Relaxed crystal structures

Cs2Th2O5 (C2/m), relaxed in r2SCAN:
{"group": "C2/m", "cell": {"a": 14.043, "b": 3.671, "c": 7.728, "beta": 95.49}, "sites": [["Cs", "4i", 0.1136, 0, 0.3679], ["Th", "4i", 0.8586, 0, 0.1084], ["O", "4i", 0.3799, 0, 0.2933], ["O", "4i", 0.69, 0, 0.0826], ["O", "2a", 0, 0, 0]]}

K2Th2O5 (C2/m), relaxed in r2SCAN:
{"group": "C2/m", "cell": {"a": 14.458, "b": 3.665, "c": 9.068, "beta": 131.5}, "sites": [["K", "4i", 0.4097, 0, 0.6497], ["Th", "4i", 0.1959, 0, 0.114], ["O", "2a", 0, 0, 0], ["O", "4i", 0.2368, 0, 0.68], ["O", "4i", 0.3504, 0, 0.091]]}

K2Th2O5 (C2/m), relaxed in PBEsol:
{"group": "C2/m", "cell": {"a": 14.364, "b": 3.646, "c": 9.024, "beta": 131.59}, "sites": [["K", "4i", 0.4098, 0, 0.6514], ["Th", "4i", 0.1964, 0, 0.1145], ["O", "2a", 0, 0, 0], ["O", "4i", 0.2365, 0, 0.6802], ["O", "4i", 0.3501, 0, 0.0897]]}

Tl2Th2O5 (C2/m), relaxed in r2SCAN:
{"group": "C2/m", "cell": {"a": 14.372, "b": 3.705, "c": 8.797, "beta": 127.08}, "sites": [["Tl", "4i", 0.4106, 0, 0.6289], ["Th", "4i", 0.1864, 0, 0.1055], ["O", "2a", 0, 0, 0], ["O", "4i", 0.2673, 0, 0.6986], ["O", "4i", 0.3435, 0, 0.0854]]}

Ba2B2O5 (P21/c), relaxed in r2SCAN:
{"group": "P2_1/c", "cell": {"a": 4.226, "b": 6.661, "c": 20.403, "beta": 90.56}, "sites": [["Ba", "4e", 0.7478, 0.2643, 0.9487], ["Ba", "4e", 0.207, 0.5049, 0.7863], ["B", "4e", 0.6589, 0.7162, 0.912], ["B", "4e", 0.3217, 0.9894, 0.8485], ["O", "4e", 0.2983, 0.8955, 0.7897], ["O", "4e", 0.2115, 0.1777, 0.8607], ["O", "4e", 0.7068, 0.5828, 0.8629], ["O", "4e", 0.4823, 0.8977, 0.903], ["O", "4e", 0.7572, 0.6827, 0.9748]]}

Ra2B2O5 (P21/c), relaxed in r2SCAN:
{"group": "P2_1/c", "cell": {"a": 4.417, "b": 6.707, "c": 20.658, "beta": 90}, "sites": [["Ra", "4e", 0.7481, 0.2539, 0.9521], ["Ra", "4e", 0.2099, 0.4912, 0.7859], ["B", "4e", 0.658, 0.709, 0.9102], ["B", "4e", 0.3191, 0.9803, 0.8506], ["O", "4e", 0.2938, 0.892, 0.7918], ["O", "4e", 0.2146, 0.1661, 0.865], ["O", "4e", 0.7032, 0.577, 0.8615], ["O", "4e", 0.4763, 0.8848, 0.903], ["O", "4e", 0.7618, 0.6803, 0.9716]]}

Ba2B2O5 (P21), relaxed in r2SCAN:
{"group": "P2_1", "cell": {"a": 4.185, "b": 6.666, "c": 10.242, "beta": 90.57}, "sites": [["Ba", "2a", 0.7429, 0.264, 0.3992], ["Ba", "2a", 0.2093, 0.502, 0.0724], ["B", "2a", 0.6666, 0.7141, 0.3227], ["B", "2a", 0.325, 0.9884, 0.1982], ["O", "2a", 0.2954, 0.8944, 0.0812], ["O", "2a", 0.2151, 0.1767, 0.2233], ["O", "2a", 0.7108, 0.58, 0.2252], ["O", "2a", 0.4939, 0.8969, 0.305], ["O", "2a", 0.765, 0.6782, 0.448]]}

K2Th2O5 (C2/m), relaxed in r2SCAN:
{"group": "C2/m", "cell": {"a": 6.385, "b": 18.454, "c": 6.815, "beta": 110.82}, "sites": [["K", "2a", 0, 0, 0], ["K", "2d", 0, 0.5, 0.5], ["K", "4h", 0, 0.1154, 0.5], ["Th", "4g", 0, 0.1987, 0], ["Th", "4g", 0, 0.4014, 0], ["O", "4i", 0.6855, 0, 0.2008], ["O", "8j", 0.2473, 0.1122, 0.1755], ["O", "8j", 0.7332, 0.197, 0.161]]}

Ba2B2O5 (Pbcn), relaxed in r2SCAN:
{"group": "Pbcn", "cell": {"a": 7.375, "b": 11.566, "c": 5.803}, "sites": [["Ba", "4c", 0, 0.1163, 0.25], ["Ba", "4c", 0, 0.633, 0.25], ["B", "8d", 0.1964, 0.3742, 0.2486], ["O", "4c", 0, 0.3665, 0.25], ["O", "8d", 0.2205, 0.1971, 0.8996], ["O", "8d", 0.2354, 0.0497, 0.5948]]}
